Relaxed structures from a DFT study of H2O adsorbed on hydroxylated tetragonal SrTiO3(001), SrO-ended, with 3.3 OH that bridge two Sr and 3.3 lattice OH per nm²

They can include metastable forms and reference structures, such as a clean host or a free molecule. Learned potentials proposed many of the starting structures, and made any amorphous part.

A slab (H18O65Sr24Ti16), relaxed in r2SCAN+rVV10 with the first 52 atoms held:
123
Lattice="11.0046 0 0 0 11.0046 0 0 0 30" pbc="T T F"
H 7.202 3.811 5.001
H 1.052 4.454 5.002
H 1.699 9.312 5
H 6.559 9.95 5.001
O 7.132 3.881 5.954
O 1.125 4.382 5.954
O 1.627 9.383 5.953
O 6.628 9.88 5.954
H 8.071 2.937 6.75
H 2.567 8.441 6.75
H 5.689 10.823 6.749
H 0.185 5.322 6.752
O 5.189 0.32 7.47
O 8.568 2.433 7.471
O 10.689 5.822 7.472
O 3.065 7.939 7.47
Sr 2.659 0.046 7.571
O 10.838 0.168 7.592
O 2.918 2.586 7.591
Sr 0.096 2.71 7.569
Sr 5.461 2.849 7.569
Sr 2.797 5.41 7.571
Sr 8.16 5.549 7.572
O 5.336 5.67 7.591
O 8.421 8.091 7.593
Sr 5.598 8.211 7.57
Sr 10.963 8.352 7.569
Sr 8.299 10.91 7.571
O 6.912 4.096 9.231
O 1.341 4.164 9.23
O 1.41 9.598 9.231
O 6.843 9.667 9.232
Ti 10.989 0.018 9.427
O 6.875 1.38 9.446
Ti 2.769 2.735 9.428
O 9.629 4.127 9.438
Ti 5.487 5.519 9.428
O 1.373 6.882 9.445
Ti 8.273 8.237 9.431
O 4.128 9.629 9.438
Ti 5.491 0.014 9.511
O 1.373 1.379 9.488
Ti 8.268 2.739 9.513
O 4.128 4.127 9.488
Ti 10.993 5.516 9.513
O 6.875 6.882 9.488
Ti 2.765 8.243 9.513
O 9.63 9.63 9.49
O 4.135 1.363 9.721
O 9.615 1.387 9.721
O 4.112 6.889 9.72
O 9.636 6.866 9.723
Sr 2.706 0.031 11.432
Sr 0.052 2.719 11.427
Sr 5.469 2.804 11.431
O 2.585 2.913 11.422
O 8.09 2.894 11.43
O 0.146 5.365 11.428
O 5.678 5.369 11.439
Sr 2.783 5.456 11.436
Sr 8.21 5.528 11.448
Sr 5.542 8.21 11.436
Sr 10.989 8.305 11.428
O 2.602 8.393 11.428
O 0.168 10.854 11.416
O 5.659 10.855 11.432
Sr 8.288 10.965 11.429
O 8.069 8.402 11.457
O 4.154 1.388 13.145
O 9.636 1.412 13.137
O 4.143 6.911 13.149
O 9.659 6.915 13.143
O 1.387 1.365 13.349
O 4.097 4.143 13.341
Ti 2.767 8.223 13.349
O 9.609 9.668 13.313
Ti 10.989 0.006 13.416
O 6.901 1.352 13.449
Ti 2.769 2.717 13.412
Ti 8.261 2.725 13.352
O 9.598 4.159 13.383
Ti 10.976 5.494 13.36
O 1.395 6.863 13.432
Ti 8.287 8.224 13.405
O 4.096 9.652 13.398
Ti 5.491 10.981 13.356
Ti 5.484 5.497 13.451
O 6.918 6.863 13.482
O 6.884 4.067 13.634
O 1.31 4.154 13.622
O 1.396 9.582 13.611
O 6.811 9.638 13.645
Sr 2.644 0.031 15.281
O 10.855 0.157 15.255
O 2.885 2.588 15.261
Sr 0.121 2.691 15.298
Sr 5.405 2.8 15.274
Sr 2.776 5.388 15.294
O 5.282 5.606 15.27
Sr 0 8.341 15.289
O 8.53 8.272 15.298
Sr 8.318 10.918 15.278
O 5.16 0.276 15.385
O 8.62 2.484 15.387
Sr 8.093 5.432 15.415
O 10.652 5.807 15.38
O 3.071 7.939 15.396
Sr 5.596 8.158 15.361
H 8.055 2.856 16.138
H 0.152 5.314 16.105
H 2.583 8.439 16.126
H 5.706 10.804 16.088
H 7.986 7.776 16.463
O 7.011 3.659 16.923
O 1.101 4.388 16.912
O 1.65 9.384 16.921
O 6.664 9.946 16.964
O 7.463 7.16 17.174
H 7.04 3.8 17.87
H 1.016 4.471 17.863
H 7.251 7.763 17.891
H 1.701 9.325 17.876
H 6.467 10.242 17.855

A slab (H18O65Sr24Ti16), relaxed in r2SCAN+rVV10 with the first 52 atoms held:
123
Lattice="11.0046 0 0 0 11.0046 0 0 0 30" pbc="T T F"
H 7.202 3.811 5.001
H 1.052 4.454 5.002
H 1.699 9.312 5
H 6.559 9.95 5.001
O 7.132 3.881 5.954
O 1.125 4.382 5.954
O 1.627 9.383 5.953
O 6.628 9.88 5.954
H 8.071 2.937 6.75
H 2.567 8.441 6.75
H 5.689 10.823 6.749
H 0.185 5.322 6.752
O 5.189 0.32 7.47
O 8.568 2.433 7.471
O 10.689 5.822 7.472
O 3.065 7.939 7.47
Sr 2.659 0.046 7.571
O 10.838 0.168 7.592
O 2.918 2.586 7.591
Sr 0.096 2.71 7.569
Sr 5.461 2.849 7.569
Sr 2.797 5.41 7.571
Sr 8.16 5.549 7.572
O 5.336 5.67 7.591
O 8.421 8.091 7.593
Sr 5.598 8.211 7.57
Sr 10.963 8.352 7.569
Sr 8.299 10.91 7.571
O 6.912 4.096 9.231
O 1.341 4.164 9.23
O 1.41 9.598 9.231
O 6.843 9.667 9.232
Ti 10.989 0.018 9.427
O 6.875 1.38 9.446
Ti 2.769 2.735 9.428
O 9.629 4.127 9.438
Ti 5.487 5.519 9.428
O 1.373 6.882 9.445
Ti 8.273 8.237 9.431
O 4.128 9.629 9.438
Ti 5.491 0.014 9.511
O 1.373 1.379 9.488
Ti 8.268 2.739 9.513
O 4.128 4.127 9.488
Ti 10.993 5.516 9.513
O 6.875 6.882 9.488
Ti 2.765 8.243 9.513
O 9.63 9.63 9.49
O 4.135 1.363 9.721
O 9.615 1.387 9.721
O 4.112 6.889 9.72
O 9.636 6.866 9.723
Sr 2.7 0.047 11.438
Sr 0.057 2.713 11.433
Sr 5.469 2.803 11.431
O 2.596 2.897 11.432
O 8.119 2.929 11.417
O 0.133 5.345 11.426
O 5.649 5.35 11.427
Sr 2.784 5.441 11.438
Sr 8.208 5.55 11.437
Sr 5.553 8.214 11.422
Sr 10.959 8.306 11.442
O 2.631 8.447 11.438
O 8.108 8.401 11.449
O 0.147 10.845 11.437
O 5.625 10.826 11.436
Sr 8.299 10.955 11.436
O 4.165 1.376 13.149
O 9.636 1.41 13.155
O 4.145 6.934 13.151
O 9.647 6.892 13.19
O 6.918 1.37 13.333
Ti 8.26 2.745 13.326
Ti 10.977 5.5 13.349
O 1.387 6.866 13.325
Ti 5.494 0.002 13.35
O 1.396 1.359 13.377
Ti 2.781 2.709 13.447
O 4.102 4.141 13.357
O 9.614 4.16 13.403
Ti 5.48 5.507 13.421
O 6.896 6.849 13.371
Ti 2.714 8.214 13.353
Ti 8.244 8.251 13.443
O 9.61 9.637 13.406
Ti 0.002 0.016 13.454
O 1.326 4.146 13.641
O 6.893 4.086 13.612
O 1.399 9.59 13.648
O 6.838 9.63 13.596
O 4.12 9.678 13.569
Sr 8.264 0.031 15.223
Sr 5.442 8.139 15.23
O 10.84 0.18 15.276
O 2.944 2.562 15.284
Sr 0.097 2.685 15.303
Sr 5.482 2.904 15.328
Sr 2.762 5.354 15.322
O 5.307 5.629 15.262
Sr 8.168 5.551 15.282
O 8.339 8.092 15.343
Sr 10.929 8.368 15.328
O 5.552 0.426 15.39
O 8.561 2.504 15.368
O 10.724 5.835 15.386
O 2.914 7.842 15.364
Sr 2.736 10.977 15.379
H 8.07 2.99 16.111
H 0.181 5.312 16.115
H 2.514 8.379 16.117
H 5.316 10.831 16.151
H 7.824 8.932 16.759
O 7.163 3.92 16.926
O 1.086 4.337 16.923
O 1.574 9.353 16.923
O 4.852 9.625 17.065
O 7.562 9.719 17.306
H 6.577 9.679 17.421
H 7.253 3.832 17.876
H 1.017 4.406 17.876
H 1.632 9.296 17.877
H 4.339 9.608 17.874

A slab (H18O65Sr24Ti16), relaxed in r2SCAN+rVV10 with the first 52 atoms held:
123
Lattice="11.0046 0 0 0 11.0046 0 0 0 30" pbc="T T F"
H 7.202 3.811 5.001
H 1.052 4.454 5.002
H 1.699 9.312 5
H 6.559 9.95 5.001
O 7.132 3.881 5.954
O 1.125 4.382 5.954
O 1.627 9.383 5.953
O 6.628 9.88 5.954
H 8.071 2.937 6.75
H 2.567 8.441 6.75
H 5.689 10.823 6.749
H 0.185 5.322 6.752
O 5.189 0.32 7.47
O 8.568 2.433 7.471
O 10.689 5.822 7.472
O 3.065 7.939 7.47
Sr 2.659 0.046 7.571
O 10.838 0.168 7.592
O 2.918 2.586 7.591
Sr 0.096 2.71 7.569
Sr 5.461 2.849 7.569
Sr 2.797 5.41 7.571
Sr 8.16 5.549 7.572
O 5.336 5.67 7.591
O 8.421 8.091 7.593
Sr 5.598 8.211 7.57
Sr 10.963 8.352 7.569
Sr 8.299 10.91 7.571
O 6.912 4.096 9.231
O 1.341 4.164 9.23
O 1.41 9.598 9.231
O 6.843 9.667 9.232
Ti 10.989 0.018 9.427
O 6.875 1.38 9.446
Ti 2.769 2.735 9.428
O 9.629 4.127 9.438
Ti 5.487 5.519 9.428
O 1.373 6.882 9.445
Ti 8.273 8.237 9.431
O 4.128 9.629 9.438
Ti 5.491 0.014 9.511
O 1.373 1.379 9.488
Ti 8.268 2.739 9.513
O 4.128 4.127 9.488
Ti 10.993 5.516 9.513
O 6.875 6.882 9.488
Ti 2.765 8.243 9.513
O 9.63 9.63 9.49
O 4.135 1.363 9.721
O 9.615 1.387 9.721
O 4.112 6.889 9.72
O 9.636 6.866 9.723
Sr 2.699 0.036 11.431
Sr 0.048 2.72 11.436
Sr 5.474 2.798 11.431
O 2.591 2.918 11.423
O 8.119 2.905 11.428
O 5.655 5.337 11.416
O 0.135 5.354 11.429
Sr 2.785 5.452 11.427
Sr 8.204 5.52 11.428
Sr 5.544 8.219 11.428
Sr 10.981 8.299 11.447
O 2.613 8.423 11.43
O 0.136 10.832 11.44
O 5.649 10.846 11.432
Sr 8.297 10.966 11.438
O 8.106 8.439 11.456
O 4.115 1.349 13.145
O 9.596 1.361 13.15
O 9.593 6.849 13.143
O 4.092 6.872 13.137
O 1.36 1.407 13.343
Ti 8.289 2.741 13.349
O 4.139 4.117 13.349
O 6.84 6.899 13.314
Ti 5.53 0.016 13.356
O 6.855 1.407 13.394
Ti 2.787 2.735 13.413
O 9.645 4.108 13.437
Ti 0.013 5.536 13.36
Ti 5.497 5.52 13.416
O 1.344 6.91 13.378
Ti 8.284 8.222 13.406
Ti 2.782 8.251 13.352
Ti 0.007 0.019 13.45
O 4.15 9.607 13.453
O 9.646 9.591 13.479
O 6.926 4.108 13.611
O 1.35 4.193 13.623
O 1.436 9.624 13.634
O 6.87 9.697 13.645
Sr 2.705 0.099 15.274
O 10.9 0.22 15.27
O 2.917 2.62 15.261
Sr 0.114 2.726 15.293
Sr 5.474 2.861 15.281
Sr 2.812 5.381 15.3
Sr 8.168 5.506 15.289
O 5.346 5.654 15.255
O 8.24 7.981 15.297
Sr 5.589 8.19 15.277
O 5.23 0.345 15.385
O 8.566 2.43 15.396
O 10.704 5.859 15.38
O 3.018 7.886 15.387
Sr 0.07 8.416 15.414
Sr 8.348 10.912 15.359
H 8.069 2.921 16.127
H 0.189 5.351 16.104
H 2.646 8.451 16.138
H 5.705 10.803 16.089
H 8.733 8.526 16.477
O 7.126 3.857 16.921
O 1.113 4.399 16.911
O 1.844 9.496 16.922
O 6.562 9.843 16.964
O 9.348 9.045 17.182
H 7.185 3.807 17.876
H 1.029 4.485 17.862
H 8.747 9.264 17.898
H 1.702 9.466 17.869
H 6.266 10.037 17.856
